Relaxed crystal structures

Hf4CN3 (R-3m), relaxed in r2SCAN-L:
{"group": "R-3m", "cell": {"a": 3.232, "c": 31.634}, "sites": [["Hf", "6c", 0, 0, 0.1258], ["Hf", "6c", 0, 0, 0.3743], ["C", "3a", 0, 0, 0], ["N", "3b", 0, 0, 0.5], ["N", "6c", 0, 0, 0.2484]]}
